Relaxed surfaces of MoTi2Au2 (I4/mmm)

Miller indices refer to the conventional cell with roughly a = 3.2 Å, c = 15.9 Å. A slab's termination, or an adsorbate's site, needn't be the most stable one. Unless it was free, the lattice is the bulk crystal's, which may come from another functional.

A (001) slab (4 Au, 2 Mo and 4 Ti atoms), relaxed in r2SCAN:
10
Lattice="3.2749 0 0 0 3.2749 0 0 0 28.3118" pbc="T T F"
Au 0 0 7.333
Ti 1.637 1.637 8.921
Mo 0 0 10.323
Ti 1.637 1.637 11.821
Au 0 0 13.309
Au 1.637 1.637 15.003
Ti 0 0 16.491
Mo 1.637 1.637 17.989
Ti 0 0 19.391
Au 1.637 1.637 20.979
